Relaxed structures: Pbcn W2C(101) on Imm2 SrSi6N8(110)

2 cells of W2C(101) on 3 of SrSi6N8(110), with [11-1] along [1-13]; the film is strained by +2.9% and +0.2% in the plane and −0.9% along its normal. The learned potential PET-MAD placed the film on the substrate, for up to three pairs of terminations. DFT then relaxed up to 6 Å on each side of the interface, with the rest of the substrate held and the rest of the film rigid, and the same atoms of each slab alone.

The interface (28 C, 96 N, 72 Si, 12 Sr and 56 W atoms), relaxed in r2SCAN+rVV10:
264
Lattice="-7.21 -6.0773 0 7.21 -6.0773 0 0 0 50.4" pbc="T T F"
N -4.198 -8.138 6.958
N 0.608 -8.138 6.958
N -1.795 -2.061 6.958
Si 0.483 -9.747 7.222
Si -1.921 -3.67 7.222
Si 2.886 -3.67 7.222
Si -4.944 -7.189 8.08
Si -0.137 -7.189 8.08
Si 4.67 -7.189 8.08
N -1.733 -7.263 8.395
N 3.074 -7.263 8.395
N 0.67 -1.186 8.395
N 0.265 -10.418 8.726
N -2.138 -4.341 8.726
N 2.669 -4.341 8.726
Si -0.004 -12.036 9.207
Si -2.408 -5.958 9.207
Si 2.399 -5.958 9.207
N -4.128 -6.273 9.303
N 0.678 -6.273 9.303
N 5.485 -6.273 9.303
Sr -2.336 -9.174 10.107
Sr 2.47 -9.174 10.107
Sr 0.067 -3.097 10.107
N -6.548 -6.138 10.823
N -1.741 -6.138 10.823
N 3.066 -6.138 10.823
Si -4.858 -6.547 10.887
Si -0.052 -6.547 10.887
Si 4.755 -6.547 10.887
N -4.544 -8.139 11.322
N 0.263 -8.139 11.322
N -2.141 -2.062 11.322
N -4.153 -5.342 11.959
N 0.654 -5.342 11.959
N 5.46 -5.342 11.959
Si -0.089 -11.807 12.309
Si -2.493 -5.73 12.309
Si 2.314 -5.73 12.309
Si -0.054 -8.809 12.817
Si -2.457 -2.732 12.817
Si 2.349 -2.732 12.817
N 0.646 -10.397 12.983
N -1.757 -4.319 12.983
N 3.05 -4.319 12.983
N -1.757 -8.961 13.167
N 3.05 -8.961 13.167
N 0.646 -2.883 13.167
Si -4.861 -4.471 13.333
Si -0.054 -4.471 13.333
Si 4.753 -4.471 13.333
Si -2.495 -7.538 13.837
Si 2.312 -7.538 13.837
Si -0.091 -1.461 13.837
N -4.156 -7.938 14.176
N 0.65 -7.938 14.176
N -1.753 -1.86 14.176
N -4.539 -5.156 14.824
N 0.268 -5.156 14.824
N 5.074 -5.156 14.824
N -1.757 -7.109 15.349
N 3.05 -7.109 15.349
Si -4.861 -6.739 15.257
Si -0.054 -6.739 15.257
Si 4.753 -6.739 15.257
N 0.646 -1.032 15.349
Sr 0 -10.174 16.073
Sr -2.404 -4.097 16.073
Sr 2.403 -4.097 16.073
N -4.16 -7.162 16.796
N 0.646 -7.162 16.796
N 5.453 -7.162 16.796
Si -2.457 -7.531 16.889
Si 2.349 -7.531 16.889
Si -0.054 -1.454 16.889
N -2.136 -9.114 17.322
N 2.671 -9.114 17.322
N 0.268 -3.037 17.322
N -6.56 -6.333 17.97
N -1.753 -6.333 17.97
N 3.054 -6.333 17.97
Si -4.898 -6.732 18.309
Si -0.092 -6.732 18.309
Si 4.715 -6.732 18.309
Si -2.457 -9.8 18.813
Si 2.349 -9.8 18.813
Si -0.054 -3.722 18.813
N -4.16 -5.31 18.979
N 0.646 -5.31 18.979
N 5.453 -5.31 18.979
N 0.646 -9.951 19.163
N -1.757 -3.874 19.163
N 3.05 -3.874 19.163
Si -0.054 -11.539 19.329
Si -2.457 -5.461 19.329
Si 2.349 -5.461 19.329
Si -0.092 -8.528 19.833
Si -2.495 -2.451 19.833
Si 2.312 -2.451 19.833
N -1.753 -8.928 20.172
N 3.054 -8.928 20.172
N 0.65 -2.851 20.172
N -6.942 -6.146 20.82
N -2.136 -6.146 20.82
N 2.671 -6.146 20.82
N -4.16 -8.099 21.346
N 0.646 -8.099 21.346
Si -2.457 -7.729 21.253
Si 2.349 -7.729 21.253
N -1.757 -2.022 21.346
Si -0.054 -1.652 21.253
Sr -4.807 -5.087 22.069
Sr 0 -5.087 22.069
Sr 4.807 -5.087 22.069
N -1.757 -8.152 22.792
N 3.05 -8.152 22.792
N 0.646 -2.075 22.792
Si -0.054 -8.522 22.885
Si -2.457 -2.444 22.885
Si 2.349 -2.444 22.885
N 0.268 -10.105 23.318
N -2.136 -4.028 23.318
N 2.671 -4.028 23.318
N -4.156 -7.323 23.966
N 0.65 -7.323 23.966
N 5.457 -7.323 23.966
Si -2.495 -7.723 24.305
Si 2.312 -7.723 24.305
Si -0.092 -1.646 24.305
Si -0.054 -10.79 24.809
Si -2.457 -4.713 24.809
Si 2.349 -4.713 24.809
N -6.564 -6.3 24.975
N -1.757 -6.3 24.975
N 3.05 -6.3 24.975
N -4.16 -4.864 25.159
N 0.646 -4.864 25.159
N 5.453 -4.864 25.159
Si -4.861 -6.452 25.325
Si -0.054 -6.452 25.325
Si 4.753 -6.452 25.325
Si -2.523 -9.53 25.747
Si 2.336 -9.505 25.824
Si -0.096 -3.449 25.876
N 0.682 -9.909 26.153
N -1.766 -3.851 26.233
N 3.046 -3.849 26.163
N -4.565 -7.172 26.826
N 0.228 -7.106 26.823
N 5.127 -7.131 26.796
N -1.718 -9.128 27.199
Si -0.051 -8.714 27.187
N 3.026 -8.986 27.335
Si 2.374 -2.691 27.313
Si -2.463 -2.592 27.312
N 0.649 -3.061 27.419
Sr -2.334 -6.239 27.991
Sr 0.179 -0.179 28.09
Sr 2.26 -6.12 28.164
Si -2.329 -9.771 28.651
N 0.567 -8.979 28.772
N 3.203 -3.182 28.765
Si 2.263 -9.355 28.86
N -1.799 -2.845 28.936
Si -0.12 -3.371 28.979
N -4.738 -4.915 29.212
N 5.271 -5.211 29.255
N -0.033 -5.018 29.393
N -1.874 -8.561 29.794
N 2.887 -8.2 29.991
N 0.736 -2.299 30.027
Si -0.269 -8.586 30.253
Si -3.542 -8.517 30.336
Si -2.669 -2.447 30.457
N -3.561 -6.844 30.698
Si -4.053 -5.232 30.688
Si 5.156 -5.38 30.945
Si 0.017 -5.394 31.023
N 0.203 -7.122 31.078
N 5.294 -7.08 31.28
W 1.377 -2.679 31.693
W 1.664 -8.656 31.829
W -3.306 -3.946 32.632
W 3.82 -3.926 32.593
C -1.929 -8.512 32.769
C -5.57 -7.061 32.811
W -3.459 -7.02 32.782
W 3.938 -7.062 32.929
C 1.861 -7.038 33.028
W -0.458 -10.007 33.057
C -1.809 -2.596 33.099
W -0.451 -0.979 33.087
W -0.341 -7.144 33.204
W -0.365 -4.039 33.158
W 1.953 -8.673 34.416
W -5.303 -5.64 34.356
W 1.913 -2.523 34.396
C -0.223 -11.632 34.497
W 1.954 -5.608 34.473
C -0.199 -5.606 34.61
C 3.399 -4.028 34.632
C -3.817 -4.11 34.68
W -2.313 -8.612 34.904
W -2.348 -5.633 34.856
W 4.875 -5.556 34.864
W -2.348 -2.607 35.06
W -0.061 -10.135 36.013
W -0.063 -4.039 36.028
W -0.048 -0.962 36.114
W -0.067 -7.069 36.174
C 1.397 -8.613 36.413
C -2.188 -7.056 36.379
C 5.028 -7.036 36.387
C 1.404 -2.512 36.398
W -4.324 -7.06 36.622
W 2.886 -7.069 36.63
W -4.348 -4.027 36.714
W 2.893 -4.014 36.709
W -2.041 -8.607 37.812
W -2.041 -2.529 37.812
W -2.021 -5.548 37.852
W 5.19 -5.548 37.852
C -0.534 -10.1 38.108
C -4.167 -5.58 38.102
C 3.043 -5.58 38.102
C -0.535 -4.022 38.108
W 0.938 -8.597 38.417
W -6.305 -5.572 38.369
W 0.905 -5.572 38.369
W 0.938 -2.519 38.417
W -4.033 -4.019 39.512
W 3.177 -4.019 39.512
W -4.014 -7.047 39.593
W 3.196 -7.047 39.593
C -2.564 -8.596 39.846
C -2.564 -2.519 39.846
C 1.063 -7.057 39.866
C 1.063 -0.98 39.866
W -1.085 -10.119 40.13
W -1.065 -7.087 40.085
W -1.085 -4.042 40.13
W -1.065 -1.01 40.085
W 1.292 -8.627 41.335
W 1.292 -2.55 41.335
W -5.933 -5.551 41.376
W 1.277 -5.551 41.376
C -0.913 -5.558 41.551
C 6.297 -5.558 41.551
W -3.08 -5.555 41.738
W 4.13 -5.555 41.738
C -4.496 -4.047 41.68
C 2.714 -4.047 41.68
W -2.985 -8.662 41.875
W -2.985 -2.585 41.875
W -0.651 -9.893 42.745
W -0.651 -3.816 42.745
W -0.961 -7.068 42.919
W -0.962 -0.99 42.919
W -5.069 -7.141 43.23
W 2.141 -7.141 43.23
C -2.988 -6.998 43.289
C 4.222 -6.998 43.289
C 0.57 -8.423 43.456
C 0.57 -2.345 43.456

The slab of Imm2 SrSi6N8(110) alone (96 N, 72 Si and 12 Sr atoms), relaxed in r2SCAN+rVV10:
180
Lattice="-7.21 -6.0773 0 7.21 -6.0773 0 0 0 38.4" pbc="T T F"
N -4.198 -8.138 7.096
N 0.608 -8.138 7.096
N -1.795 -2.061 7.096
Si 0.483 -9.747 7.359
Si -1.921 -3.67 7.359
Si 2.886 -3.67 7.359
Si -4.944 -7.189 8.218
Si -0.137 -7.189 8.218
Si 4.67 -7.189 8.218
N -1.733 -7.263 8.533
N 3.074 -7.263 8.533
N 0.67 -1.186 8.533
N 0.265 -10.418 8.864
N -2.138 -4.341 8.864
N 2.669 -4.341 8.864
Si -0.004 -12.036 9.344
Si -2.408 -5.958 9.344
Si 2.399 -5.958 9.344
N -4.128 -6.273 9.441
N 0.678 -6.273 9.441
N 5.485 -6.273 9.441
Sr -2.336 -9.174 10.245
Sr 2.47 -9.174 10.245
Sr 0.067 -3.097 10.245
Si -4.858 -6.547 11.025
Si -0.052 -6.547 11.025
Si 4.755 -6.547 11.025
N -6.548 -6.138 10.961
N -1.741 -6.138 10.961
N 3.066 -6.138 10.961
N -4.544 -8.139 11.46
N 0.263 -8.139 11.46
N -2.141 -2.062 11.46
N -4.153 -5.342 12.096
N 0.654 -5.342 12.096
N 5.46 -5.342 12.096
Si -0.089 -11.807 12.446
Si -2.493 -5.73 12.446
Si 2.314 -5.73 12.446
Si -0.054 -8.809 12.954
Si -2.457 -2.732 12.954
Si 2.349 -2.732 12.954
N 0.646 -10.397 13.121
N -1.757 -4.319 13.121
N 3.05 -4.319 13.121
N -1.757 -8.961 13.304
N 3.05 -8.961 13.304
N 0.646 -2.883 13.304
Si -4.861 -4.471 13.47
Si -0.054 -4.471 13.47
Si 4.753 -4.471 13.47
Si -2.495 -7.538 13.974
Si 2.312 -7.538 13.974
Si -0.091 -1.461 13.974
N -4.156 -7.938 14.313
N 0.65 -7.938 14.313
N -1.753 -1.86 14.313
N -4.539 -5.156 14.962
N 0.268 -5.156 14.962
N 5.074 -5.156 14.962
Si -4.861 -6.739 15.395
Si -0.054 -6.739 15.395
Si 4.753 -6.739 15.395
N -1.757 -7.109 15.487
N 3.05 -7.109 15.487
N 0.646 -1.032 15.487
Sr 0 -10.174 16.21
Sr -2.404 -4.097 16.21
Sr 2.403 -4.097 16.21
N -4.16 -7.162 16.934
N 0.646 -7.162 16.934
N 5.453 -7.162 16.934
Si -2.457 -7.531 17.026
Si 2.349 -7.531 17.026
Si -0.054 -1.454 17.026
N -2.136 -9.114 17.459
N 2.671 -9.114 17.459
N 0.268 -3.037 17.459
N -6.56 -6.333 18.108
N -1.753 -6.333 18.108
N 3.054 -6.333 18.108
Si -4.898 -6.732 18.447
Si -0.092 -6.732 18.447
Si 4.715 -6.732 18.447
Si -2.457 -9.8 18.951
Si 2.349 -9.8 18.951
Si -0.054 -3.722 18.951
N -4.16 -5.31 19.117
N 0.646 -5.31 19.117
N 5.453 -5.31 19.117
N 0.646 -9.951 19.3
N -1.757 -3.874 19.3
N 3.05 -3.874 19.3
Si -0.054 -11.539 19.466
Si -2.457 -5.461 19.466
Si 2.349 -5.461 19.466
Si -0.092 -8.528 19.97
Si -2.495 -2.451 19.97
Si 2.312 -2.451 19.97
N -1.753 -8.928 20.309
N 3.054 -8.928 20.309
N 0.65 -2.851 20.309
N -6.942 -6.146 20.958
N -2.136 -6.146 20.958
N 2.671 -6.146 20.958
Si -2.457 -7.729 21.39
Si 2.349 -7.729 21.39
Si -0.054 -1.652 21.39
N -4.16 -8.099 21.483
N 0.646 -8.099 21.483
N -1.757 -2.022 21.483
Sr -4.807 -5.087 22.206
Sr 0 -5.087 22.206
Sr 4.807 -5.087 22.206
N -1.757 -8.152 22.93
N 3.05 -8.152 22.93
N 0.646 -2.075 22.93
Si -0.054 -8.522 23.022
Si -2.457 -2.444 23.022
Si 2.349 -2.444 23.022
N 0.268 -10.105 23.455
N -2.136 -4.028 23.455
N 2.671 -4.028 23.455
N -4.156 -7.323 24.104
N 0.65 -7.323 24.104
N 5.457 -7.323 24.104
Si -2.495 -7.723 24.443
Si 2.312 -7.723 24.443
Si -0.092 -1.646 24.443
Si -0.054 -10.79 24.947
Si -2.457 -4.713 24.947
Si 2.349 -4.713 24.947
N -6.564 -6.3 25.113
N -1.757 -6.3 25.113
N 3.05 -6.3 25.113
N -4.16 -4.864 25.296
N 0.646 -4.864 25.296
N 5.453 -4.864 25.296
Si -4.861 -6.452 25.462
Si -0.054 -6.452 25.462
Si 4.753 -6.452 25.462
Si -2.486 -9.549 26.017
Si 2.312 -9.52 26.006
Si -0.063 -3.445 26.005
N 0.662 -9.947 26.33
N -1.747 -3.805 26.295
N 3.046 -3.809 26.309
N 0.238 -7.182 26.928
N 5.107 -7.106 26.933
N -4.614 -7.137 26.979
Si -0.03 -8.764 27.433
Si 2.337 -2.674 27.428
Si -2.471 -2.592 27.354
N 3.094 -9.203 27.517
N -1.711 -9.304 27.554
N 0.654 -3.102 27.556
Sr -2.571 -5.761 27.814
Sr 0.004 -0.162 28.169
Sr 1.745 -6.171 28.751
N -1.752 -2.704 28.93
N 0.741 -8.999 29.011
N 3.087 -2.906 29.041
Si -2.407 -8.874 29.088
Si 2.466 -9.354 29.196
Si -0.148 -3.315 29.159
N -1.603 -7.393 29.371
N -0.308 -4.929 29.528
N -4.307 -4.812 29.77
Si 4.628 -7.701 29.934
N 3.037 -7.985 30.042
N 0.619 -2.174 30.136
N 5.321 -6.244 30.207
Si -0.325 -8.348 30.267
Si 2.222 -2.038 30.31
N -1.525 -9.639 30.427
Si -1.034 -6.081 30.508
Si -3.471 -5.761 30.854
N -4.095 -7.213 31.316
N 0.099 -7.102 31.281
Si 5.656 -5.033 31.265

The strained slab of Pbcn W2C(101) alone (28 C and 56 W atoms), relaxed in r2SCAN+rVV10:
84
Lattice="-7.21 -6.0773 0 7.21 -6.0773 0 0 0 25.6" pbc="T T F"
W 1.665 -8.982 7.014
W 1.665 -2.905 7.014
C -1.857 -8.547 7.698
C -1.857 -2.47 7.698
C -5.489 -7.099 7.805
C 1.721 -7.099 7.805
W -3.308 -3.949 7.811
W 3.901 -3.949 7.811
W -3.316 -7.067 7.979
W 3.894 -7.067 7.979
W -0.392 -9.906 8.427
W -0.357 -7.21 8.399
W -0.391 -3.829 8.427
W -0.357 -1.133 8.399
W -5.278 -5.621 9.362
W 1.932 -5.622 9.362
W 1.938 -8.617 9.46
W 1.938 -2.539 9.46
C -0.185 -11.633 9.684
C -0.185 -5.555 9.684
C -3.783 -4.07 9.761
C 3.427 -4.07 9.761
W -2.323 -5.607 9.928
W 4.887 -5.607 9.928
W -2.348 -8.586 10.037
W -2.348 -2.509 10.037
W -0.035 -10.113 11.139
W -0.035 -4.035 11.139
W -0.059 -7.042 11.212
W -0.059 -0.964 11.212
C 1.403 -8.591 11.502
C -2.182 -7.034 11.465
C 5.028 -7.034 11.465
C 1.403 -2.514 11.502
W -4.319 -7.059 11.729
W 2.891 -7.059 11.73
W -4.331 -4.034 11.772
W 2.879 -4.034 11.772
W -2.031 -8.594 12.902
W -2.011 -5.536 12.943
W 5.199 -5.536 12.943
W -2.031 -2.517 12.902
C -0.525 -10.087 13.198
C -4.157 -5.568 13.193
C 3.053 -5.568 13.193
C -0.525 -4.01 13.198
W 0.948 -8.584 13.507
W -6.295 -5.559 13.459
W 0.915 -5.559 13.459
W 0.948 -2.507 13.507
W -4.023 -4.007 14.603
W 3.187 -4.007 14.603
W -4.004 -7.035 14.683
W 3.206 -7.035 14.683
C -2.554 -8.584 14.936
C -2.554 -2.507 14.936
C 1.073 -7.045 14.957
C 1.073 -0.968 14.957
W -1.075 -10.107 15.22
W -1.055 -7.075 15.176
W -1.075 -4.03 15.22
W -1.055 -0.998 15.176
W 1.302 -8.615 16.426
W 1.302 -2.538 16.426
W -5.923 -5.538 16.466
W 1.287 -5.539 16.466
C -0.903 -5.546 16.642
C 6.307 -5.546 16.642
W -3.071 -5.543 16.828
W 4.139 -5.543 16.828
C -4.486 -4.035 16.77
C 2.724 -4.035 16.77
W -2.975 -8.65 16.965
W -2.975 -2.573 16.965
W -0.641 -9.881 17.836
W -0.641 -3.804 17.836
W -0.951 -7.056 18.009
W -0.952 -0.978 18.009
W -5.059 -7.129 18.32
W 2.151 -7.129 18.32
C -2.978 -6.986 18.38
C 4.232 -6.986 18.38
C 0.58 -8.411 18.547
C 0.58 -2.333 18.547

The interface (28 C, 96 N, 72 Si, 12 Sr and 56 W atoms), relaxed in r2SCAN+rVV10:
264
Lattice="-7.21 -6.0773 0 7.21 -6.0773 0 0 0 50.4" pbc="T T F"
N -4.198 -8.138 7.223
N 0.608 -8.138 7.223
N -1.795 -2.061 7.223
Si 0.483 -9.747 7.486
Si -1.921 -3.67 7.486
Si 2.886 -3.67 7.486
Si -4.944 -7.189 8.345
Si -0.137 -7.189 8.345
Si 4.67 -7.189 8.345
N -1.733 -7.263 8.66
N 3.074 -7.263 8.66
N 0.67 -1.186 8.66
N 0.265 -10.418 8.991
N -2.138 -4.341 8.991
N 2.669 -4.341 8.991
Si -0.004 -12.036 9.472
Si -2.408 -5.958 9.472
Si 2.399 -5.958 9.472
N -4.128 -6.273 9.568
N 0.678 -6.273 9.568
N 5.485 -6.273 9.568
Sr -2.336 -9.174 10.372
Sr 2.47 -9.174 10.372
Sr 0.067 -3.097 10.372
N -6.548 -6.138 11.088
N -1.741 -6.138 11.088
N 3.066 -6.138 11.088
Si -4.858 -6.547 11.152
Si -0.052 -6.547 11.152
Si 4.755 -6.547 11.152
N -4.544 -8.139 11.587
N 0.263 -8.139 11.587
N -2.141 -2.062 11.587
N -4.153 -5.342 12.223
N 0.654 -5.342 12.223
N 5.46 -5.342 12.223
Si -0.089 -11.807 12.573
Si -2.493 -5.73 12.573
Si 2.314 -5.73 12.573
Si -0.054 -8.809 13.082
Si -2.457 -2.732 13.082
Si 2.349 -2.732 13.082
N 0.646 -10.397 13.248
N -1.757 -4.319 13.248
N 3.05 -4.319 13.248
N -1.757 -8.961 13.431
N 3.05 -8.961 13.431
N 0.646 -2.883 13.431
Si -4.861 -4.471 13.597
Si -0.054 -4.471 13.597
Si 4.753 -4.471 13.597
Si -2.495 -7.538 14.101
Si 2.312 -7.538 14.101
Si -0.091 -1.461 14.101
N -4.156 -7.938 14.44
N 0.65 -7.938 14.44
N -1.753 -1.86 14.44
N -4.539 -5.156 15.089
N 0.268 -5.156 15.089
N 5.074 -5.156 15.089
Si -4.861 -6.739 15.522
Si -0.054 -6.739 15.522
Si 4.753 -6.739 15.522
N -1.757 -7.109 15.614
N 3.05 -7.109 15.614
N 0.646 -1.032 15.614
Sr 0 -10.174 16.337
Sr -2.404 -4.097 16.337
Sr 2.403 -4.097 16.337
N -4.16 -7.162 17.061
N 0.646 -7.162 17.061
N 5.453 -7.162 17.061
Si -2.457 -7.531 17.153
Si 2.349 -7.531 17.153
Si -0.054 -1.454 17.153
N -2.136 -9.114 17.586
N 2.671 -9.114 17.586
N 0.268 -3.037 17.586
N -6.56 -6.333 18.235
N -1.753 -6.333 18.235
N 3.054 -6.333 18.235
Si -4.898 -6.732 18.574
Si -0.092 -6.732 18.574
Si 4.715 -6.732 18.574
Si -2.457 -9.8 19.078
Si 2.349 -9.8 19.078
Si -0.054 -3.722 19.078
N -4.16 -5.31 19.244
N 0.646 -5.31 19.244
N 5.453 -5.31 19.244
N 0.646 -9.951 19.427
N -1.757 -3.874 19.427
N 3.05 -3.874 19.427
Si -0.054 -11.539 19.593
Si -2.457 -5.461 19.593
Si 2.349 -5.461 19.593
Si -0.092 -8.528 20.097
Si -2.495 -2.451 20.097
Si 2.312 -2.451 20.097
N -1.753 -8.928 20.436
N 3.054 -8.928 20.436
N 0.65 -2.851 20.436
N -6.942 -6.146 21.085
N -2.136 -6.146 21.085
N 2.671 -6.146 21.085
Si -2.457 -7.729 21.518
Si 2.349 -7.729 21.518
Si -0.054 -1.652 21.518
N -4.16 -8.099 21.61
N 0.646 -8.099 21.61
N -1.757 -2.022 21.61
Sr -4.807 -5.087 22.333
Sr 0 -5.087 22.333
Sr 4.807 -5.087 22.333
Si -0.054 -8.522 23.149
N -1.757 -8.152 23.057
N 3.05 -8.152 23.057
Si -2.457 -2.444 23.149
Si 2.349 -2.444 23.149
N 0.646 -2.075 23.057
N 0.268 -10.105 23.582
N -2.136 -4.028 23.582
N 2.671 -4.028 23.582
N -4.156 -7.323 24.231
N 0.65 -7.323 24.231
N 5.457 -7.323 24.231
Si -2.495 -7.723 24.57
Si 2.312 -7.723 24.57
Si -0.092 -1.646 24.57
Si -0.054 -10.79 25.074
Si -2.457 -4.713 25.074
Si 2.349 -4.713 25.074
N -6.564 -6.3 25.24
N -1.757 -6.3 25.24
N 3.05 -6.3 25.24
N -4.16 -4.864 25.423
N 0.646 -4.864 25.423
N 5.453 -4.864 25.423
Si -4.861 -6.452 25.589
Si -0.054 -6.452 25.589
Si 4.753 -6.452 25.589
Si -2.49 -9.516 26.08
Si 2.342 -9.51 26.149
Si -0.073 -3.488 26.184
N 3.07 -3.831 26.388
N 0.672 -9.918 26.464
N -1.758 -3.847 26.482
N 0.3 -7.109 27.049
N -4.699 -7.237 27.077
N 5.093 -7.126 27.06
Si -0.014 -8.668 27.516
Si 2.342 -2.781 27.549
N -1.709 -9.08 27.561
Si -2.422 -2.602 27.562
N 3.119 -9.158 27.697
N 0.682 -3.306 27.78
Sr -0.014 -0.064 28.01
Sr -2.754 -6.01 28.195
Sr 1.746 -6.233 28.847
N 3.179 -3.207 29.035
N 0.784 -8.706 29.077
N -1.626 -2.72 29.116
Si 2.291 -9.515 29.208
Si -2.318 -9.208 29.168
N -5.213 -5.083 29.302
Si -0.18 -3.648 29.335
N -0.617 -5.263 29.643
N -1.255 -10.335 29.955
N -1.651 -7.824 29.971
Si -0.263 -8.805 30.486
N 3.193 -8.8 30.512
Si -2.378 -2.186 30.549
N 0.809 -2.969 30.551
Si 2.495 -2.705 30.558
N 4.693 -6.556 30.748
Si -5.551 -5.881 30.714
N -4.288 -7.083 30.777
Si -1.171 -6.353 30.841
Si 5.864 -5.376 31.248
N 0.357 -7.241 31.42
C -1.616 -2.933 32.212
C -5.19 -4.664 32.331
W -3.61 -6.118 32.381
W 3.518 -6.131 32.366
C 2.058 -4.623 32.501
W -3.742 -3.181 32.505
C -1.584 -9.119 32.615
W 3.593 -3.181 32.694
W 0.42 -3.149 32.654
W 0.481 -9.212 32.88
W 0.709 -6.074 32.947
W -6.707 -6.043 32.906
W -1.624 -4.641 33.794
W 5.577 -4.753 33.898
W -1.712 -7.699 34.148
W -1.713 -1.725 34.055
C 0.419 -1.693 34.164
C 0.387 -7.713 34.328
C 4.024 -6.233 34.309
C -3.192 -6.115 34.373
W -4.686 -7.679 34.506
W 2.527 -7.748 34.472
W -4.767 -4.704 34.542
W 2.579 -4.696 34.674
W -6.955 -6.209 35.704
W 0.282 -6.116 35.699
W 0.277 -9.224 35.818
W 0.245 -3.103 35.763
C -1.214 -4.641 35.914
C -1.212 -10.751 35.97
C 2.399 -9.217 35.999
C 2.383 -3.1 36.013
W -2.679 -9.206 36.234
W -2.684 -3.137 36.25
W 4.536 -6.172 36.309
W -2.681 -6.139 36.339
W -4.969 -4.677 37.436
W 2.241 -4.677 37.436
W -4.99 -7.697 37.477
W 2.22 -7.697 37.477
C -2.844 -7.728 37.727
C 4.366 -7.728 37.727
C -6.476 -6.17 37.732
C 0.734 -6.17 37.732
W -0.739 -10.745 38.041
W -0.705 -7.72 37.993
W -0.738 -4.667 38.041
W -0.705 -1.642 37.993
W -3.024 -9.211 39.212
W -2.978 -6.178 39.164
W 4.232 -6.178 39.164
W -3.024 -3.134 39.212
C -0.865 -9.201 39.437
C -0.865 -3.123 39.437
C -4.448 -4.68 39.503
C 2.762 -4.68 39.503
W 1.279 -9.231 39.724
W 1.279 -3.154 39.724
W -5.941 -6.172 39.762
W 1.269 -6.172 39.762
W -1.012 -10.709 40.897
W -1.012 -4.632 40.897
W -1.018 -7.75 40.963
W -1.018 -1.672 40.963
C 1.121 -7.722 41.205
C -2.482 -6.179 41.179
C 4.728 -6.179 41.179
C 1.121 -1.644 41.205
W -3.981 -7.706 41.438
W 3.229 -7.706 41.438
W -4.03 -4.731 41.582
W 3.18 -4.731 41.582
W -6.394 -6.01 42.422
W 0.817 -6.01 42.422
W 1.069 -9.323 42.547
W 1.069 -3.245 42.547
W -2.037 -9.165 42.937
C 3.109 -9.178 42.944
W -2.037 -3.087 42.937
C 3.109 -3.1 42.944
W -1.789 -6.176 43.05
W 5.421 -6.176 43.05
C -0.5 -10.595 43.193
C -0.5 -4.518 43.193

The strained slab of Pbcn W2C(101) alone (28 C and 56 W atoms), relaxed in r2SCAN+rVV10:
84
Lattice="-7.21 -6.0773 0 7.21 -6.0773 0 0 0 24" pbc="T T F"
C -5.161 -4.599 6.469
C 2.049 -4.599 6.469
W -3.88 -6.238 6.689
W 3.33 -6.239 6.689
C -1.526 -9.249 6.775
W -3.599 -3.193 6.821
C -1.526 -3.172 6.775
W 3.611 -3.193 6.821
W 0.493 -9.398 7.168
W 0.493 -3.321 7.168
W -6.49 -6.066 7.341
W 0.72 -6.066 7.341
W -1.638 -4.825 8.149
W 5.572 -4.825 8.149
W -1.654 -7.788 8.287
W -1.654 -1.711 8.287
C 0.458 -7.813 8.515
C 0.459 -1.736 8.515
C -3.172 -6.27 8.552
C 4.038 -6.27 8.552
W -4.621 -7.841 8.755
W 2.589 -7.841 8.755
W -4.639 -4.725 8.812
W 2.571 -4.725 8.812
W 0.303 -9.28 10.036
W -6.935 -6.259 9.957
W 0.275 -6.259 9.957
W 0.303 -3.203 10.036
C -1.185 -10.813 10.206
C -1.185 -4.736 10.206
C 2.434 -9.276 10.287
C 2.434 -3.199 10.287
W -2.636 -9.278 10.52
W -2.636 -3.201 10.52
W -2.664 -6.232 10.571
W 4.546 -6.232 10.571
W -4.953 -7.768 11.737
W 2.257 -7.768 11.737
W -4.932 -4.749 11.696
W 2.278 -4.749 11.696
C -2.807 -7.799 11.987
C 4.403 -7.799 11.987
C -6.439 -6.242 11.993
C 0.771 -6.242 11.993
W -0.702 -10.816 12.302
W -0.668 -7.791 12.254
W -0.702 -4.739 12.302
W -0.668 -1.714 12.254
W -2.941 -6.25 13.424
W 4.269 -6.25 13.424
W -2.987 -9.283 13.472
W -2.987 -3.206 13.472
C -0.828 -9.272 13.697
C -0.828 -3.195 13.697
C -4.411 -4.752 13.764
C 2.799 -4.752 13.764
W 1.316 -9.303 13.984
W -5.904 -6.243 14.022
W 1.306 -6.243 14.022
W 1.316 -3.225 13.984
W -0.975 -10.781 15.158
W -0.981 -7.821 15.223
W -0.975 -4.703 15.158
W -0.981 -1.744 15.223
C -2.445 -6.251 15.44
C 4.765 -6.251 15.44
C 1.158 -7.793 15.465
C 1.158 -1.716 15.465
W -3.944 -7.778 15.698
W 3.266 -7.778 15.698
W -3.993 -4.802 15.843
W 3.217 -4.802 15.843
W -6.357 -6.081 16.682
W 0.854 -6.081 16.682
W 1.106 -9.394 16.807
W 1.106 -3.317 16.807
W -2 -9.236 17.197
C 3.146 -9.249 17.204
W -2 -3.159 17.197
C 3.146 -3.172 17.204
W -1.752 -6.248 17.31
W 5.458 -6.248 17.31
C -0.463 -10.666 17.453
C -0.463 -4.589 17.453
